Relaxed structures from a DFT study of B on N's site in InAl7N8 (Cm)

They can include metastable forms and reference structures, such as a clean host or a free molecule. Learned potentials proposed many of the starting structures, and made any amorphous part.

A periodic cell (Al28BIn4N31, charge -1, net moment 1 μB), relaxed in HSE06:
64
Lattice="-5.0701 6.3149 5.4776 5.0701 6.3149 -5.4776 -5.1002 6.3149 -5.4806" pbc="T T T"
Al -0.028 11.016 -8.175
N -0.731 9.451 -7.414
Al -2.62 9.44 -7.274
Al -2.523 12.627 -7.34
N -0.6 12.63 -7.305
Al -2.626 15.805 -7.305
In 0.026 9.405 -5.471
Al -5.094 9.496 -5.45
N 2.122 9.529 -5.467
In -5.061 12.631 -5.496
N -2.96 12.631 -5.496
Al -0.041 12.624 -5.451
N -3.19 15.788 -5.48
B 1.945 6.302 -5.433
N -3.161 9.463 -5.447
Al -2.534 11.042 -4.555
Al -2.54 14.23 -4.577
N -0.734 7.758 -4.469
Al -2.614 7.867 -4.517
Al 2.637 7.977 -4.495
N -5.75 10.959 -4.482
N -0.658 11.131 -4.504
N -5.762 14.296 -4.481
N -5.659 8.066 -4.435
N -5.713 17.194 -4.432
N -3.195 11.032 -2.768
Al -0.029 11.054 -2.75
N -3.208 14.275 -2.809
N -3.2 4.723 -2.683
Al -0.04 4.745 -2.735
Al -5.082 7.927 -2.695
N -3.181 7.915 -2.682
Al -0.025 7.866 -2.749
N 1.896 7.906 -2.696
Al -5.116 11.047 -2.732
Al -5.125 14.213 -2.733
N 1.877 4.7 -2.63
N -0.712 6.311 -1.955
N -0.707 12.627 -2.025
N -5.8 9.488 -1.943
N -5.765 12.623 -1.865
Al -2.623 12.69 -1.942
Al -2.51 3.149 -1.826
N -0.592 3.147 -1.814
Al -2.603 6.316 -1.818
Al -2.507 9.495 -1.818
N -0.591 9.469 -1.828
Al -7.662 12.623 -1.822
N -3.16 6.314 0.027
N -2.951 9.421 0.019
Al -0.026 9.449 0.027
In -5.049 9.518 0.005
N -8.161 12.621 0.003
Al -5.206 12.569 -0.001
In -0.165 12.621 -0.004
Al -2.53 4.762 0.955
N -5.732 7.798 0.977
Al -2.536 7.867 0.959
Al -7.713 11.05 0.958
N -5.853 11.124 1.034
Al -2.518 10.969 1.057
N -3.192 4.748 2.75
Al -5.095 7.885 2.73
N -3.19 7.877 2.76

A periodic cell (Al28BIn4N31, charge -2), relaxed in HSE06:
64
Lattice="-5.0701 6.3149 5.4776 5.0701 6.3149 -5.4776 -5.1002 6.3149 -5.4806" pbc="T T T"
Al -0.021 11.01 -8.173
N -0.718 9.443 -7.41
Al -2.522 12.628 -7.355
Al -2.61 9.444 -7.287
N -0.596 12.628 -7.305
Al -2.611 15.811 -7.287
N -3.141 6.313 -5.467
B 1.992 6.313 -5.457
In 0.036 9.387 -5.464
N -3.173 9.463 -5.465
N 2.129 9.551 -5.461
In -5.041 12.628 -5.492
N -2.942 12.628 -5.501
Al -0.034 12.629 -5.452
N -3.173 15.794 -5.465
Al -0.04 6.312 -5.421
Al -5.107 9.492 -5.444
Al -5.107 15.764 -5.444
Al -2.522 11.028 -4.57
Al -2.523 14.227 -4.571
Al -2.645 7.868 -4.519
Al 2.564 7.952 -4.488
N -5.741 10.967 -4.473
N -0.644 11.126 -4.516
N -5.742 14.289 -4.474
N -0.781 7.787 -4.439
N -5.69 8.082 -4.419
N -5.69 17.175 -4.42
N -3.184 11.005 -2.805
Al -0.004 11.054 -2.761
N -3.185 14.253 -2.805
N -3.193 4.717 -2.673
Al -0.03 4.75 -2.737
Al -5.092 7.932 -2.694
N -3.193 7.908 -2.674
Al -0.03 7.877 -2.738
Al -5.1 11.058 -2.719
Al -5.101 14.197 -2.72
N 1.888 4.699 -2.65
N 1.888 7.928 -2.65
N -0.656 12.628 -2.074
N -0.707 6.314 -1.945
N -5.789 9.499 -1.932
Al -2.582 12.629 -1.907
Al -2.505 3.131 -1.818
N -0.586 3.146 -1.818
Al -2.6 6.313 -1.815
Al -2.505 9.495 -1.82
N -0.586 9.481 -1.817
Al -7.657 12.629 -1.795
N -5.755 12.628 -1.838
N -3.153 6.313 0.03
N -2.941 9.391 0.015
In -5.034 9.554 0.013
In -0.275 12.628 -0.012
Al -2.518 4.767 0.963
N -5.715 7.816 0.963
Al -2.519 7.86 0.961
Al -2.506 10.989 0.989
Al -7.716 11.074 0.96
N -5.852 11.154 1.04
Al -5.074 7.887 2.717
N -3.17 4.748 2.757
N -3.17 7.878 2.756

A periodic cell (Al28BIn4N31, charge +4), relaxed in DD-RSH-CAM:
64
Lattice="-5.0701 6.3149 5.4776 5.0701 6.3149 -5.4776 -5.1002 6.3149 -5.4806" pbc="T T T"
Al 0.002 11.028 -8.183
N -0.76 9.488 -7.455
Al -2.592 9.365 -7.257
N -0.538 12.629 -7.266
Al -2.361 12.629 -7.07
Al -5.099 9.515 -5.473
N -3.179 9.498 -5.489
In 0 9.458 -5.498
N 2.107 9.457 -5.491
Al -5.1 15.744 -5.473
N -3.179 15.76 -5.489
N -2.995 12.629 -5.389
N -0.753 7.826 -4.474
N -5.64 8.011 -4.487
Al -2.629 7.96 -4.496
Al 2.721 8.06 -4.524
N -5.755 10.938 -4.483
Al -2.535 11.019 -4.546
N -0.669 11.146 -4.48
Al -2.535 14.239 -4.547
N -5.755 14.321 -4.483
N -5.64 17.248 -4.487
B 1.832 6.317 -3.579
N 1.872 5.034 -2.841
N 1.872 7.598 -2.84
Al -0.012 11.032 -2.756
N -3.186 4.704 -2.699
Al -0.177 4.768 -2.738
Al -5.069 7.915 -2.705
N -3.186 7.924 -2.698
Al -0.178 7.86 -2.738
Al -5.124 11.031 -2.746
N -3.19 11.017 -2.731
Al -5.124 14.227 -2.746
N -3.19 14.241 -2.731
Al -2.48 12.629 -2.231
N -5.831 9.456 -1.978
Al -7.645 12.629 -1.95
N -0.676 12.63 -1.976
N -0.76 6.314 -1.95
N -5.726 12.629 -1.868
Al -2.49 3.155 -1.833
N -0.563 3.172 -1.833
Al -2.638 6.314 -1.811
Al -2.49 9.474 -1.833
N -0.563 9.457 -1.833
Al -7.663 9.576 -1.781
N -3.144 6.314 0.037
In -0.006 6.314 -0.009
In -5.07 9.485 -0.021
N -2.963 9.487 -0.013
In -10.108 12.629 -0.037
N -7.945 12.629 -0.033
Al -5.859 12.629 -0.007
Al -5.06 6.314 0.079
Al -2.518 4.746 0.92
Al -2.518 7.884 0.92
N -5.739 7.797 0.998
Al -2.35 10.884 0.955
Al -7.699 10.983 0.981
N -5.823 11.117 1.004
N -3.186 4.722 2.722
Al -5.082 7.912 2.721
N -3.185 7.906 2.722

A periodic cell (Al28BIn4N31, charge +3, net moment 1 μB), relaxed in DD-RSH-CAM:
64
Lattice="-5.0701 6.3149 5.4776 5.0701 6.3149 -5.4776 -5.1002 6.3149 -5.4806" pbc="T T T"
Al -0.02 11.046 -8.061
N -0.727 9.455 -7.426
Al -2.478 12.632 -7.27
N -0.587 12.656 -7.275
Al -2.629 15.798 -7.307
Al -2.6 9.408 -7.224
Al -0.872 6.439 -5.535
In 0.004 9.48 -5.471
N 2.113 9.466 -5.496
N -2.982 12.642 -5.465
N -3.201 15.742 -5.497
N -3.22 9.48 -5.428
Al -2.536 14.222 -4.563
N -5.728 8.025 -4.457
N -5.772 10.949 -4.478
Al -2.556 11.062 -4.546
N -0.684 11.187 -4.485
N -5.75 14.293 -4.483
N -5.442 17.239 -4.461
N -0.819 7.891 -4.449
Al -2.664 7.997 -4.429
Al 2.601 8.064 -4.43
Al -0.044 7.87 -2.768
Al -0.039 11.049 -2.76
N -3.188 4.719 -2.676
Al 0.16 4.801 -2.713
Al -5.107 7.931 -2.675
N -3.219 7.924 -2.654
N 1.89 7.856 -2.734
N -3.211 11.041 -2.699
Al -5.142 11.054 -2.736
Al -5.113 14.233 -2.746
N -3.186 14.251 -2.748
N 2.046 4.696 -2.607
N -0.691 6.292 -2.016
Al -7.686 12.602 -1.966
Al -2.586 12.656 -2.035
N -0.724 12.652 -1.99
N -0.556 3.215 -1.879
N -5.812 9.507 -1.924
N -0.584 9.466 -1.852
N -5.792 12.657 -1.904
Al -2.473 3.169 -1.847
Al -2.583 6.316 -1.827
Al -2.482 9.477 -1.814
In -0.049 0.077 -0.058
Al -0.035 3.206 0.014
Al -5.1 6.348 0.047
N -3.153 6.3 0.016
In 0.013 6.299 -0.03
N -2.852 9.419 0.032
Al -0.038 9.362 -0.05
In -4.971 9.523 -0.026
N -7.941 12.578 0.023
B -3.687 12.173 0.369
N -4.862 11.537 0.809
Al -2.538 4.743 0.925
Al -2.512 7.825 0.95
N -5.725 7.874 0.982
Al -8.325 10.973 0.968
Al -2.244 10.745 1.177
N -3.212 4.718 2.724
Al -5.088 7.93 2.717
N -3.197 7.879 2.754

A periodic cell (Al28BIn4N31, charge +2, net moment 2 μB), relaxed in DD-RSH-CAM:
64
Lattice="-5.0701 6.3149 5.4776 5.0701 6.3149 -5.4776 -5.1002 6.3149 -5.4806" pbc="T T T"
Al -0.047 11.039 -8.067
N -0.725 9.443 -7.419
Al -2.482 12.645 -7.269
N -0.588 12.658 -7.274
Al -2.628 15.798 -7.294
Al -2.602 9.412 -7.238
Al -0.822 6.425 -5.517
In 5 6.395 -5.537
In 0.017 9.477 -5.47
N 2.122 9.451 -5.481
N -2.979 12.636 -5.463
N -3.206 15.74 -5.477
N -3.225 9.472 -5.442
B 1.51 6.019 -5.221
N -5.747 8.027 -4.457
N -5.774 10.949 -4.48
Al -2.556 11.055 -4.546
N -0.679 11.187 -4.49
Al -2.535 14.21 -4.541
N -5.747 14.282 -4.478
N -5.459 17.239 -4.462
N -0.821 7.895 -4.441
Al -2.664 7.987 -4.438
Al 2.536 7.955 -4.439
Al 0.181 4.835 -2.757
Al -0.035 7.877 -2.759
Al -0.047 11.059 -2.755
N -3.204 4.71 -2.669
Al -5.118 7.935 -2.682
N -3.224 7.912 -2.66
N 1.888 7.886 -2.677
Al -5.134 11.046 -2.741
N -3.212 11.011 -2.74
Al -5.103 14.222 -2.741
N -3.183 14.226 -2.731
N 2.065 4.705 -2.616
N -0.696 6.297 -2.016
Al -7.682 12.602 -1.951
N -0.736 12.653 -1.994
N -0.557 3.23 -1.898
N -5.81 9.508 -1.92
Al -2.64 12.604 -1.924
N -5.789 12.65 -1.9
Al -2.479 3.154 -1.839
Al -2.589 6.308 -1.827
Al -2.494 9.472 -1.821
N -0.593 9.471 -1.849
Al -0.05 3.201 0.009
N -3.15 6.291 0.02
In 0.017 6.293 -0.034
Al -5.097 6.353 0.045
N -2.85 9.402 0.028
Al -0.052 9.363 -0.042
In -4.971 9.573 -0.015
N -7.93 12.571 0.03
N -4.755 11.569 0.796
Al -2.54 4.724 0.934
Al -2.513 7.823 0.954
N -5.719 7.886 0.968
Al -8.332 10.975 0.974
Al -2.299 10.804 1.119
N -3.215 4.721 2.736
Al -5.1 7.927 2.712
N -3.202 7.874 2.756

A periodic cell (Al28BIn4N31, charge +1, net moment 3 μB), relaxed in DD-RSH-CAM:
64
Lattice="-5.0701 6.3149 5.4776 5.0701 6.3149 -5.4776 -5.1002 6.3149 -5.4806" pbc="T T T"
Al -0.015 11.027 -8.169
N -0.73 9.46 -7.43
Al -2.617 9.443 -7.28
Al -2.508 12.628 -7.311
N -0.594 12.628 -7.296
Al -2.617 15.813 -7.279
N -2.969 6.313 -5.47
B 1.857 6.313 -5.45
In 0.008 9.448 -5.481
Al -5.108 9.494 -5.454
N -3.176 9.467 -5.458
N 2.113 9.507 -5.468
In -5.075 12.628 -5.49
N -2.97 12.628 -5.485
Al -5.108 15.763 -5.454
N -3.176 15.789 -5.458
Al -0.444 6.313 -5.446
Al -0.036 12.628 -5.441
Al -2.536 11.037 -4.57
Al -2.536 14.219 -4.57
Al -2.611 7.918 -4.494
N -5.695 8.025 -4.45
N -5.753 10.948 -4.475
N -0.664 11.148 -4.483
N -5.753 14.308 -4.475
N -0.739 7.819 -4.441
Al 2.634 8.091 -4.4
N -5.695 17.231 -4.45
N -3.186 11.019 -2.764
N -3.186 14.237 -2.764
N -3.189 4.711 -2.685
N 1.902 4.724 -2.684
Al -0.026 4.753 -2.724
Al -5.085 7.914 -2.692
N -3.189 7.915 -2.685
Al -0.026 7.874 -2.724
N 1.902 7.902 -2.684
Al -5.112 11.033 -2.734
Al -0.009 11.046 -2.746
Al -5.112 14.223 -2.734
Al -2.528 12.628 -2.067
N -0.706 6.313 -1.959
N -5.8 9.481 -1.952
N -0.672 12.628 -1.992
Al -7.648 12.628 -1.861
Al -2.491 3.148 -1.824
N -0.579 3.154 -1.816
Al -2.597 6.313 -1.822
Al -2.491 9.479 -1.824
N -0.579 9.473 -1.816
N -5.731 12.628 -1.849
N -3.153 6.313 0.023
N -2.957 9.434 0.009
In -5.063 9.493 -0.004
In -0.032 12.628 -0.008
Al -2.526 4.767 0.949
Al -2.526 7.859 0.949
N -5.734 7.793 0.994
Al -7.681 11.023 0.984
N -5.809 11.122 1.037
Al -2.436 10.851 1.077
Al -5.079 7.895 2.731
N -3.176 4.745 2.751
N -3.176 7.882 2.751

A periodic cell (Al28BIn4N31, net moment 2 μB), relaxed in DD-RSH-CAM:
64
Lattice="-5.0701 6.3149 5.4776 5.0701 6.3149 -5.4776 -5.1002 6.3149 -5.4806" pbc="T T T"
Al -0.002 11.021 -8.166
N -0.729 9.458 -7.424
Al -2.62 9.442 -7.28
Al -2.512 12.628 -7.309
N -0.592 12.628 -7.297
Al -2.62 15.814 -7.28
N -3.03 6.313 -5.477
In 0.019 9.432 -5.475
Al -5.104 9.49 -5.452
N -3.168 9.462 -5.458
N 2.124 9.476 -5.452
In -5.073 12.628 -5.49
N -2.967 12.628 -5.48
Al -5.104 15.766 -5.452
N -3.169 15.794 -5.458
B 1.913 6.313 -5.442
Al -0.037 12.628 -5.443
Al -2.536 11.033 -4.568
Al -2.536 14.224 -4.567
N -0.727 7.789 -4.46
Al -2.602 7.89 -4.51
N -5.759 10.948 -4.487
N -0.661 11.143 -4.491
N -5.759 14.308 -4.487
N -5.669 8.045 -4.434
Al 2.645 7.999 -4.389
N -5.669 17.212 -4.434
N -3.202 11.004 -2.785
N -3.202 14.251 -2.785
N -3.176 4.714 -2.68
N 1.898 4.717 -2.656
Al -0.026 4.755 -2.734
Al -5.072 7.921 -2.689
N -3.175 7.912 -2.68
Al -0.025 7.871 -2.734
N 1.898 7.91 -2.655
Al -5.124 11.033 -2.745
Al -0.028 11.056 -2.743
Al -5.124 14.223 -2.745
N -0.704 6.313 -1.957
Al -2.627 12.628 -2.012
N -0.724 12.628 -1.999
N -5.798 9.483 -1.946
N -5.766 12.628 -1.889
Al -2.498 3.139 -1.818
N -0.586 3.152 -1.819
Al -2.591 6.313 -1.817
Al -2.498 9.488 -1.817
N -0.586 9.474 -1.82
Al -7.659 12.628 -1.849
N -3.154 6.313 0.028
In -5.051 9.509 0.002
N -2.946 9.465 0.026
Al -5.321 12.628 -0.034
In -0.089 12.628 -0.005
Al -2.531 4.75 0.952
N -5.731 7.798 0.987
Al -2.531 7.877 0.953
Al -7.672 11.051 0.968
N -5.797 11.153 1.017
Al -2.425 10.942 1.088
Al -5.098 7.886 2.734
N -3.192 4.745 2.752
N -3.192 7.881 2.752

A periodic cell (Al28BIn4N31, charge -1, net moment 1 μB), relaxed in DD-RSH-CAM:
64
Lattice="-5.0701 6.3149 5.4776 5.0701 6.3149 -5.4776 -5.1002 6.3149 -5.4806" pbc="T T T"
Al -0.028 11.014 -8.176
N -0.731 9.451 -7.417
Al -2.62 9.44 -7.275
Al -2.522 12.627 -7.337
N -0.6 12.63 -7.305
Al -2.625 15.805 -7.305
In 0.022 9.408 -5.471
N 2.122 9.532 -5.469
In -5.065 12.63 -5.495
N -2.961 12.631 -5.495
Al -5.125 15.764 -5.451
N -3.187 15.787 -5.48
B 1.945 6.3 -5.433
Al -5.095 9.495 -5.448
N -3.16 9.463 -5.447
Al -0.042 12.624 -5.449
Al -2.534 11.043 -4.555
Al -2.539 14.228 -4.577
N -0.736 7.76 -4.466
Al -2.613 7.867 -4.517
Al 2.64 7.988 -4.491
N -5.751 10.957 -4.482
N -0.659 11.134 -4.502
N -5.762 14.298 -4.48
N -5.66 8.068 -4.434
N -5.711 17.191 -4.431
N -3.195 11.03 -2.769
Al -0.028 11.056 -2.751
N -3.207 14.275 -2.81
N -3.2 4.724 -2.684
Al -0.041 4.745 -2.734
Al -5.083 7.928 -2.697
N -3.183 7.913 -2.683
Al -0.026 7.865 -2.748
N 1.896 7.906 -2.694
Al -5.117 11.045 -2.734
Al -5.126 14.215 -2.735
N 1.877 4.699 -2.63
N -0.712 6.311 -1.957
N -0.703 12.628 -2.026
Al -2.617 12.69 -1.952
N -5.8 9.488 -1.945
N -5.766 12.623 -1.867
Al -2.509 3.15 -1.826
N -0.592 3.146 -1.814
Al -2.602 6.316 -1.819
Al -2.507 9.493 -1.817
N -0.592 9.47 -1.827
Al -7.661 12.623 -1.823
N -3.159 6.314 0.027
N -2.951 9.418 0.019
In -5.052 9.516 0.005
N -8.158 12.621 0.002
Al -5.218 12.572 0.001
In -0.164 12.622 -0.002
Al -2.529 4.761 0.955
N -5.734 7.796 0.979
Al -2.535 7.867 0.958
Al -7.71 11.051 0.958
N -5.853 11.126 1.036
Al -2.514 10.958 1.061
N -3.191 4.748 2.75
Al -5.095 7.884 2.729
N -3.189 7.877 2.76

A periodic cell (Al28BIn4N31, charge -2), relaxed in DD-RSH-CAM:
64
Lattice="-5.0701 6.3149 5.4776 5.0701 6.3149 -5.4776 -5.1002 6.3149 -5.4806" pbc="T T T"
Al -0.021 11.009 -8.175
N -0.718 9.443 -7.412
Al -2.522 12.628 -7.351
Al -2.61 9.444 -7.287
N -0.597 12.628 -7.305
Al -2.61 15.812 -7.287
N -3.135 6.313 -5.468
B 1.993 6.313 -5.457
In 0.032 9.391 -5.464
N -3.171 9.463 -5.465
N 2.128 9.553 -5.462
In -5.045 12.628 -5.491
N -2.943 12.628 -5.499
N -3.171 15.794 -5.465
Al -0.052 6.312 -5.42
Al -5.107 9.491 -5.442
Al -0.035 12.629 -5.45
Al -5.107 15.765 -5.441
Al -2.522 11.029 -4.57
Al -2.523 14.226 -4.57
Al -2.641 7.867 -4.519
Al 2.567 7.962 -4.484
N -5.743 10.964 -4.474
N -0.646 11.13 -4.513
N -5.744 14.291 -4.474
N -0.78 7.788 -4.436
N -5.69 8.083 -4.419
N -5.69 17.174 -4.42
N -3.185 11.003 -2.806
Al -0.003 11.056 -2.761
N -3.185 14.254 -2.806
N -3.194 4.719 -2.675
Al -0.031 4.75 -2.735
Al -5.092 7.932 -2.696
N -3.194 7.907 -2.677
Al -0.032 7.877 -2.736
Al -5.102 11.056 -2.722
Al -5.102 14.2 -2.723
N 1.888 4.698 -2.647
N 1.887 7.928 -2.647
N -0.654 12.628 -2.073
N -0.707 6.314 -1.947
N -5.789 9.498 -1.934
Al -2.578 12.629 -1.917
Al -2.505 3.133 -1.818
N -0.587 3.144 -1.817
Al -2.6 6.313 -1.817
Al -2.505 9.493 -1.82
N -0.587 9.482 -1.816
Al -7.655 12.629 -1.797
N -5.755 12.628 -1.842
N -3.151 6.313 0.03
N -2.941 9.389 0.014
In -5.037 9.55 0.013
In -0.272 12.628 -0.011
Al -2.517 4.766 0.962
N -5.717 7.813 0.965
Al -2.519 7.861 0.96
Al -2.503 10.979 0.994
Al -7.712 11.075 0.96
N -5.85 11.153 1.043
Al -5.073 7.884 2.717
N -3.17 4.748 2.757
N -3.169 7.879 2.755

A periodic cell (Al28BIn4N31, charge -1, atomic moments summing to 0.6 μB), relaxed in r2SCAN:
64
Lattice="-5.0701 6.3149 5.4776 5.0701 6.3149 -5.4776 -5.1002 6.3149 -5.4806" pbc="T T T"
Al -0.011 11.018 -8.172
N -0.733 9.456 -7.424
Al -2.625 9.454 -7.305
Al -2.523 12.632 -7.34
N -0.6 12.629 -7.305
Al -2.62 15.819 -7.275
N -3.092 6.324 -5.475
In 4.894 6.322 -5.484
Al -0.128 6.376 -5.477
In 0.022 9.423 -5.473
N -3.19 9.471 -5.48
N 2.125 9.522 -5.458
In -5.061 12.629 -5.496
N -2.954 12.628 -5.495
Al -0.04 12.635 -5.452
Al -5.094 15.763 -5.451
B 1.946 6.328 -5.436
N -3.161 15.797 -5.446
Al -2.539 11.029 -4.576
Al -2.533 14.219 -4.555
Al -2.643 7.894 -4.52
N -5.763 10.96 -4.478
N -0.663 11.148 -4.5
N -5.751 14.304 -4.479
N -0.786 7.815 -4.44
Al 2.55 7.971 -4.422
N -5.717 8.071 -4.429
N -5.661 17.188 -4.431
N -3.208 10.985 -2.808
N -3.195 14.228 -2.767
N -3.182 4.715 -2.682
N 1.896 4.724 -2.697
Al -0.023 4.764 -2.749
Al -5.099 7.928 -2.697
N -3.202 7.907 -2.684
Al -0.04 7.886 -2.734
Al -5.123 11.048 -2.732
Al -0.024 11.058 -2.748
Al -5.114 14.212 -2.731
N 1.876 7.93 -2.631
N -0.716 6.319 -1.96
N -0.709 12.632 -2.036
N -5.805 9.494 -1.941
N -5.765 12.636 -1.862
Al -2.621 12.57 -1.938
Al -2.507 3.135 -1.818
N -0.591 3.161 -1.829
Al -2.604 6.314 -1.818
Al -2.511 9.481 -1.827
N -0.593 9.483 -1.814
Al -7.662 12.636 -1.821
Al -0.025 3.181 0.026
N -3.16 6.316 0.028
N -2.942 9.419 0.011
In -5.043 9.542 0.006
Al -2.535 4.763 0.959
N -5.728 7.811 0.975
Al -2.528 7.868 0.956
Al -2.433 10.974 0.981
Al -7.683 11.078 0.96
N -5.806 11.192 1.011
Al -5.097 7.892 2.726
N -3.19 4.754 2.76
N -3.191 7.881 2.75
